Relaxed surfaces of Rb3YTeO6 (R-3c)

Miller indices refer to the conventional cell with roughly a = 10.8 Å, c = 11.8 Å. A slab's termination, or an adsorbate's site, needn't be the most stable one. Unless it was free, the lattice is the bulk crystal's, which may come from another functional.

A (11-20) slab (24 O, 12 Rb, 4 Te and 4 Y atoms), relaxed in r2SCAN:
44
Lattice="7.4355 0 0 -1.3682 9.9261 0 0 0 25.3085" pbc="T T F"
Rb 0.775 0.75 8.114
Rb 2.258 4.213 8.114
O -0.143 6.052 8.377
O 1.809 8.838 8.377
Rb 4.55 7.445 8.454
O 3.239 1.71 9.05
O -0.205 3.253 9.05
O 5.563 0.295 9.217
O 4.906 4.668 9.217
Y 5.235 2.482 9.821
Te 6.732 4.967 9.877
Y 0.833 7.445 9.879
Te 2.368 9.922 9.877
O 1.121 5.267 10.574
O 0.544 9.622 10.574
O 6.278 6.67 10.753
O 2.823 8.22 10.753
O 4.284 1.092 11.405
O 6.185 3.871 11.405
Rb 1.517 2.482 11.561
Rb 3.721 5.666 11.902
Rb 5.38 9.223 11.902
Rb 0.003 5.666 13.407
Rb 1.662 9.223 13.407
Rb 5.235 2.482 13.748
O 0.567 1.092 13.903
O 2.467 3.871 13.903
O 2.56 6.67 14.555
O -0.895 8.22 14.555
O 4.839 5.267 14.734
O 4.262 9.622 14.734
Te 3.015 4.967 15.431
Y 4.55 7.445 15.429
Te -1.349 9.922 15.431
Y 1.517 2.482 15.487
O 1.845 0.295 16.091
O 1.188 4.668 16.091
O 6.957 1.71 16.259
O 3.512 3.253 16.259
O 3.575 6.052 16.931
Rb 0.833 7.445 16.854
O 5.526 8.838 16.931
Rb 4.493 0.75 17.195
Rb 5.976 4.213 17.195

A (12-32) slab (48 O, 24 Rb, 8 Te and 8 Y atoms), relaxed in r2SCAN:
88
Lattice="10.02 0 0 -1.0153 13.2288 0 0 0 28.1368" pbc="T T F"
Y 6.728 3.118 8.072
Rb 9.396 7.396 8.147
O 7.864 5.124 8.194
O 5.041 2.105 8.316
O 8.883 2.582 8.37
Rb 1.617 1.835 8.577
O 0.661 4.808 8.792
Rb 4.25 12.738 9.061
O -0.633 12.313 9.249
O 6.761 11.539 9.305
Te 8.988 4.175 9.486
O 7.638 8.988 9.651
O 0.168 9.879 9.681
Te 8.371 10.706 9.685
Rb 2.834 8.642 10.101
O 7.262 3.549 10.213
Rb 6.284 6.478 10.215
Rb 8.413 0.806 10.715
O 9.086 5.729 10.701
O 3.476 5.793 10.653
O 0.04 3.25 10.862
Y 1.282 5.159 10.937
Y 0.761 11.734 10.924
O 3.007 0.402 11.033
Rb 4.587 2.899 11.111
O 2.932 11.153 11.311
O 8.6 11.08 11.535
O 5.752 0.096 11.812
Rb 5.705 10.396 11.91
O 1.75 7.025 12.241
Rb 9.129 8.163 12.182
O 4.491 7.857 12.316
Te 2.99 12.755 12.476
Te 3.492 6.174 12.56
O 2.494 4.517 12.795
O 5.244 5.355 12.867
Rb 7.898 4.113 13.002
Rb 1.239 1.903 13.146
O 1.249 12.159 13.126
O 4.068 1.108 13.616
O 8.46 1.125 13.669
Rb 2.326 9.404 13.866
O 3.99 11.857 13.899
Y 6.269 0.552 13.998
Y 5.715 7.189 14.139
O 6.979 9.112 14.238
Rb 8.642 11.565 14.271
O 3.524 6.615 14.468
O 7.916 6.632 14.52
Rb 0.725 5.837 14.99
O -0.301 8.81 15.01
Rb 4.086 3.627 15.134
O 6.74 2.385 15.27
O 9.49 3.223 15.342
Te 8.492 1.567 15.576
Te 7.978 8.214 15.661
O 6.477 13.112 15.821
O 0.214 0.715 15.896
Rb 1.84 12.806 15.955
Rb 5.263 10.573 16.227
O 6.232 7.645 16.324
O 2.369 9.889 16.602
O 8.036 9.816 16.826
Rb 7.397 4.842 17.026
O 8.977 7.338 17.103
Y 0.682 2.581 17.199
Y 0.187 9.235 17.213
O 1.924 4.491 17.275
O 2.898 2.011 17.436
Rb 3.571 6.935 17.422
O 8.508 1.947 17.484
Rb 5.7 1.262 17.922
O 4.722 4.191 17.924
Rb 8.134 12.327 18.035
Te 2.598 10.263 18.452
O 0.78 11.09 18.456
O 3.331 11.981 18.485
Te 2.996 3.565 18.65
O 4.207 9.43 18.831
O 1.582 8.656 18.888
Rb 6.719 8.231 19.076
O 1.303 2.932 19.345
Rb 0.347 5.905 19.56
O 3.101 5.158 19.767
O 6.943 5.635 19.82
O 4.12 2.616 19.943
Rb 2.588 0.345 19.99
Y 5.256 4.622 20.065

A (10-11) slab (24 O, 12 Rb, 4 Te and 4 Y atoms), relaxed in r2SCAN with the first 16 atoms held:
44
Lattice="7.4355 0 0 -0.6841 7.4039 0 0 0 29.5753" pbc="T T F"
Rb 6.759 4.507 12.695
O 2.805 0.798 12.796
O 4.163 3.284 13.257
Te 2.35 2.577 13.477
O 0.536 1.87 13.697
O 1.894 4.356 14.158
Rb 5.376 0.646 14.259
O 2.887 2.168 15.316
Y 3.866 4.24 15.319
O 5.839 5.406 15.321
Rb 0.974 6.877 15.319
Rb 0.149 3.068 16.378
O 3.57 6.194 16.479
O 6.604 0.37 16.94
Te 5.383 5.903 17.16
O 4.846 4.033 17.38
Rb 2.344 0.579 7.984
O 6.664 6.085 7.967
O 3.346 3.33 8.08
Y 4.628 4.857 8.079
O 4.262 6.841 9.043
Rb 0.83 3.837 9.111
O -0.103 1.134 9.532
Te 6.126 6.673 9.724
O 5.601 4.77 10.029
Rb 4.561 2.069 10.546
O 0.489 6.399 10.477
Y 0.83 0.911 11.64
O 1.808 2.983 11.642
Rb 3.067 5.667 11.6
O 5.608 7.164 11.556
O -0.24 5.598 17.843
Rb 3.918 1.362 17.877
O 1.206 2.241 18.761
Y 0.187 0.133 18.988
O 4.941 6.416 19.015
Rb 2.374 5.054 19.115
O 2.126 0.176 20.242
Rb 5.949 3.798 20.186
Te 1.639 2.046 20.603
O 3.467 2.462 20.657
O 7.285 1.25 20.896
O 1.098 3.637 21.345
Rb 4.739 0.183 21.538

A (01-12) slab (36 O, 18 Rb, 6 Te and 6 Y atoms), relaxed in r2SCAN with the first 26 atoms held:
66
Lattice="7.4355 0 0 0 10.9885 0 0 0 30.4119" pbc="T T F"
O 1.128 1.536 12.536
O 4.846 3.959 12.536
Rb 0.974 7.451 12.913
Rb 4.692 9.031 12.913
O 3.57 6.166 13.316
O 7.288 10.316 13.316
Te 1.665 0 13.627
Te 5.383 5.494 13.627
O 3.479 0.672 13.937
O 7.196 4.822 13.937
Rb 6.075 1.957 14.34
Rb 2.357 3.537 14.34
O 5.92 7.03 14.718
O 2.203 9.453 14.718
O 1.209 0.864 15.325
O 4.927 4.631 15.325
Y 3.182 0 16.108
Y 6.9 5.494 16.108
Rb 3.182 7.074 16.108
Rb 6.9 9.409 16.108
O 5.155 0.864 16.892
O 1.437 4.631 16.892
O 0.444 7.03 17.499
O 4.162 9.453 17.499
Rb 0.29 1.957 17.876
Rb 4.008 3.537 17.876
Rb 1.737 1.775 8.066
Rb 5.455 3.719 8.066
O 4.229 0.809 8.441
O 0.511 4.686 8.441
Te 5.969 0.078 8.648
Te 2.252 5.416 8.648
O 4.313 6.188 9.131
O 0.595 10.295 9.131
Rb 6.723 7.415 9.382
Rb 3.006 9.067 9.382
O 6.638 1.584 9.655
O 2.92 3.91 9.655
O 1.843 6.365 10.276
O 5.561 10.117 10.276
Y 3.89 5.521 11.104
Y 0.172 10.962 11.104
Rb 3.864 1.597 11.222
Rb 0.146 3.897 11.222
O 5.853 6.36 11.942
O 2.136 10.122 11.942
O 2.883 0.674 18.274
O 6.601 4.82 18.274
Te 0.968 5.504 18.586
Te 4.686 10.979 18.586
O 2.805 6.192 18.906
O 6.523 10.29 18.906
Rb 5.43 7.406 19.358
Rb 1.712 9.076 19.358
O 5.257 1.499 19.675
O 1.54 3.995 19.675
O 0.513 6.391 20.262
O 4.231 10.092 20.262
Y 2.516 5.553 21.005
Y 6.233 10.93 21.005
Rb 2.698 1.702 21.13
Rb 6.416 3.792 21.13
O 0.12 1.352 21.873
O 3.838 4.142 21.873
O 4.415 5.532 21.953
O 0.697 10.95 21.953

A (22-43) slab (60 O, 30 Rb, 10 Te and 10 Y atoms), relaxed in r2SCAN with the first 41 atoms held:
110
Lattice="10.02 0 0 3.9946 18.0537 0 0 0 27.1007" pbc="T T F"
O 3.547 4.645 11.577
O 7.929 4.647 11.582
O 6.753 0.37 11.714
O 6.982 7.134 11.738
Rb 4.099 1.598 11.781
Rb 10.24 13.22 11.781
O 9.504 1.171 11.861
Rb 10.748 3.817 11.95
Rb 6.869 15.439 11.95
O 11.484 15.866 11.87
Te 12.492 17.545 11.865
O 3.987 9.903 11.993
O 4.216 16.667 12.017
O 3.04 12.39 12.149
O 7.421 12.393 12.154
Rb 8.602 9.559 12.257
O 9.734 6.709 12.433
Y 5.23 11.778 12.426
Te 7.989 6.01 12.986
Y 0.728 0.243 13.547
O 6.245 5.312 13.539
Rb 7.377 2.462 13.715
O 6.914 17.684 13.823
O 12.552 17.682 13.818
O 1.972 2.118 13.98
Rb 5.23 8.204 14.023
O 5.737 13.407 13.955
Rb 13.104 14.635 14.023
O 6.474 10.849 14.112
Te 7.482 12.529 14.107
O 8.489 14.209 14.102
O 8.997 4.886 14.235
Rb 11.879 10.423 14.191
Rb 9.733 16.854 14.191
O 9.226 11.651 14.259
O 2.411 7.376 14.396
O 8.05 7.374 14.391
Rb 3.592 4.543 14.499
O 4.724 1.693 14.675
Y 10.24 6.762 14.667
Te 2.979 0.994 15.228
O 9.659 16.691 7.974
Te 7.96 15.994 8.65
O 6.213 15.315 8.96
Y 10.761 10.346 9.137
O 8.836 9.772 9.231
Rb 7.29 12.319 9.296
O 1.821 5.453 9.408
O 2.893 9.65 9.383
Rb 1.232 0.333 9.488
Rb 5.532 8.759 9.467
O 2.573 2.831 9.553
O 4.477 6.135 9.572
O 11.954 12.197 9.566
O 5.193 3.66 9.74
Te 3.393 4.496 9.704
Rb 9.283 6.719 9.653
Rb 7.661 2.367 9.782
Rb 3.563 14.525 9.829
O 8.933 14.828 9.781
O 12.443 17.444 9.915
O 7.983 17.343 9.987
Y 10.318 16.793 10.127
O 4.744 11.723 10.198
Te 2.991 11.038 10.737
Y 5.742 5.279 11.256
O 11.247 10.333 11.302
Rb 2.421 7.52 11.459
O 1.234 0.301 15.781
Y 9.721 13.276 15.783
Rb 6.361 15.47 16.024
O 7.535 12.667 16.06
O 11.893 12.668 16.065
O 10.758 8.389 16.24
Rb 8.02 9.603 16.234
Rb 10.313 3.238 16.28
O 3.511 9.192 16.3
O 10.918 15.146 16.256
O 7.455 2.289 16.436
Rb 6.799 5.413 16.393
O 1.469 5.834 16.377
Te 2.51 7.519 16.373
Rb 4.677 11.863 16.352
O 4.224 6.624 16.453
O 7.957 17.914 16.496
O 3.043 2.35 16.658
Rb 12.553 17.497 16.733
Y 5.236 1.71 16.921
O 3.66 14.738 16.927
Te 11.925 14.007 17.502
O 6.878 7.663 17.931
Y 4.922 8.4 17.979
O 10.187 13.276 18.027
Rb 11.669 10.493 18.172
Te 7.647 2.47 18.326
O 2.614 7.657 18.313
O 5.842 10.255 18.271
O 5.862 3.321 18.369
Rb 3.353 4.725 18.371
Rb 1.701 0.31 18.542
O 6.566 0.838 18.522
O 8.471 4.127 18.485
Rb 9.496 6.67 18.571
O 9.213 1.519 18.657
O 2.993 12.862 18.659
Rb 9.383 16.273 18.718
Rb 7.443 12.589 18.831
O 12.01 15.383 18.863
O 6.098 15.25 18.982
Y 4.162 14.717 19.083

A (11-23) slab (48 O, 24 Rb, 8 Te and 8 Y atoms), relaxed in r2SCAN with the first 31 atoms held:
88
Lattice="7.4355 0 0 0.6841 17.2137 0 0 0 28.4011" pbc="T T F"
Y 3.866 1.684 12.029
O 1.812 14.706 12.219
O 0.536 12.367 12.33
O 5.611 6.344 12.614
O 6.604 8.816 12.724
Te 2.35 12.921 12.821
O 5.53 17.026 12.918
O 5.839 2.284 13.029
O 4.163 13.475 13.313
O 2.887 11.136 13.423
Y 7.584 6.944 13.613
O 2.121 5.892 14.115
Rb 3.866 8.457 14.069
Rb 6.759 14.589 14.069
O 3.57 1.701 14.301
Rb 0.974 3.048 14.286
Te 5.383 0.968 14.405
O 7.196 0.235 14.509
Rb 3.041 16.102 14.524
Rb 4.692 4.561 14.742
Rb 7.584 10.693 14.742
O 1.894 13.258 14.696
Y 3.866 12.205 15.197
O 1.128 8.014 15.388
O 7.288 5.675 15.498
O 5.611 16.865 15.782
O 5.92 2.124 15.893
Te 1.665 6.229 15.989
O 4.846 10.334 16.086
O 5.839 12.806 16.197
O 3.479 6.783 16.481
Rb 2.425 16.328 8.016
Te 6.645 14.504 8.091
O 4.95 15.37 8.056
Rb 3.466 12.197 8.183
O 2.879 9.146 8.332
O 1.316 13.74 8.362
Rb 5.425 0.853 8.545
Rb 0.96 7.001 8.547
Y 4.609 8.412 8.921
O 0.654 1.732 9.078
O 1.803 4.226 9.159
O 6.193 13.168 9.392
O 7.292 15.668 9.508
O 5.57 6.518 9.743
Te 2.169 2.534 9.81
O 6.567 9.011 9.898
O 4.053 2.983 10.135
O 2.894 0.719 10.179
Y 0.826 13.654 10.4
Rb 6.618 4.129 10.681
Rb 4.498 15.125 10.925
Rb 1.669 9.824 10.983
O 2.813 12.587 10.958
O 4.275 8.39 11.111
Te 6.097 7.669 11.242
O 0.466 6.921 11.347
Rb 3.083 5.646 11.364
Rb 0.16 0.103 11.635
Rb 5.401 11.286 11.56
O 1.802 2.718 11.663
O 2.224 4.443 16.57
Y 6.871 0.265 16.786
Rb 3.143 1.833 17.132
O 2.152 16.447 17.135
Rb 6.164 7.992 17.234
O 3.571 12.234 17.481
Rb 0.963 13.522 17.525
Te 5.369 11.482 17.576
O 7.195 10.767 17.683
Rb 7.014 3.975 17.901
O 1.22 6.523 17.872
Rb 2.364 9.483 17.957
Rb 4.84 15.068 18.126
Y 3.212 5.501 18.288
O 0.444 1.319 18.584
O 4.351 3.726 18.748
O 7.378 16.288 18.724
O 4.944 10.133 18.912
Te 1.851 16.735 18.994
O 5.916 12.654 19.057
O 2.787 0.264 19.527
O 4.889 4.911 19.498
O 2.189 15.076 19.731
Y 6.938 10.86 19.912
Rb 5.167 1.332 20.205
O 1.374 10.646 20.414
Rb 3.226 12.523 20.378

A (21-34) slab (60 O, 30 Rb, 10 Te and 10 Y atoms), relaxed in r2SCAN with the first 43 atoms held:
110
Lattice="7.4355 0 0 1.3682 24.1146 0 0 0 26.9437" pbc="T T F"
O 3.49 17.898 11.376
O 4.255 23.188 11.379
O 4.163 1.406 11.577
O 5.53 4.978 11.652
Rb 5.235 20.447 11.667
Rb 6.06 16.496 11.823
O 6.523 7.414 12.087
O 6.295 11.493 12.209
Rb 6.759 2.411 12.473
O 7.289 13.929 12.643
Rb 1.517 22.575 12.628
O 1.22 17.501 12.719
O 1.894 1.009 12.92
O 2.496 19.834 12.917
Rb 3.041 3.851 13.123
O 0.445 5.188 13.285
Te 6.067 5.929 13.279
O 4.254 6.669 13.272
Y 0.833 11.957 13.279
Te 3.034 17.986 13.279
Y 5.235 24.015 13.279
Rb 1.658 8.006 13.434
O 2.805 10.848 13.637
O 3.571 16.137 13.641
O 4.847 18.47 13.839
Rb 4.55 13.397 13.929
O 6.214 22.043 13.914
Rb 5.376 9.446 14.084
O 5.839 0.364 14.348
O 5.611 4.443 14.471
Rb 7.443 19.476 14.735
O 6.604 6.879 14.905
Rb 8.268 15.525 14.89
O 7.972 10.451 14.98
O 1.812 12.784 15.178
O 2.578 18.074 15.182
Rb 3.725 20.916 15.385
Y 7.584 4.907 15.54
Te 2.35 10.936 15.54
Y 4.55 16.964 15.54
O 8.565 22.253 15.547
Te 6.751 22.993 15.54
O 4.938 23.733 15.534
O 6.375 1.961 8.236
Rb 1.396 12.158 8.171
Rb 1.146 16.442 8.16
O 1.239 7.447 8.267
O 3.498 15.105 8.38
O 2.504 9.847 8.537
Rb 4.373 18.016 8.664
Te 7.346 20.049 8.735
Y 0.798 1.912 8.794
O 5.568 20.677 8.828
Y 5.093 14.015 8.928
O 1.986 19.119 8.892
Rb 3.206 22.075 8.944
Te 2.821 8.053 8.981
O 2.795 0.767 9.122
O 3.447 6.187 9.225
Rb 4.415 3.486 9.297
O 4.685 8.463 9.357
O 6.184 12.057 9.401
Rb 6.691 23.792 9.397
O 7.109 14.546 9.798
O 6.976 18.474 9.809
Rb 7.197 9.347 9.876
O 7.976 21.011 10.281
Rb 0.787 5.576 10.404
O 0.547 0.41 10.456
O 1.773 2.77 10.645
O 2.481 8.101 10.861
Rb 3.751 10.814 10.917
Te 2.354 0.923 11.012
Y 4.533 6.924 11.029
O 1.127 12.308 10.977
Te 6.747 12.971 11.024
Y 1.541 19.018 10.958
O 4.907 13.724 11.064
Rb 2.329 15.041 11.26
Rb 0.933 1.02 15.632
O 2.177 3.684 15.687
O 2.921 9.099 15.915
O 5.582 14.989 16.004
O 4.153 11.439 16.121
Rb 4.022 6.347 16.391
Rb 4.911 2.497 16.623
O 6.44 17.463 16.832
O 6.348 21.415 16.767
O 7.411 3.381 17.204
Rb 7.733 8.263 17.24
O 7.282 23.892 17.177
O 1.273 5.626 17.322
Rb 6.783 12.191 17.289
O 1.881 11.048 17.436
Te 1.852 3.752 17.568
Te 5.997 15.716 17.71
Y 8.354 21.913 17.669
Y 3.835 9.921 17.776
O 4.216 16.622 17.751
Rb 2.812 13.82 17.85
O 7.82 15.387 17.873
Rb 1.673 17.846 17.913
O 2.119 1.952 18.019
O 2.459 20.706 18.146
O 3.444 4.307 18.293
O 5.249 8.474 18.403
O 5.855 9.855 18.402
Rb 4.899 19.482 18.428
Rb 4.71 23.877 18.413
O 5.426 14.438 18.884
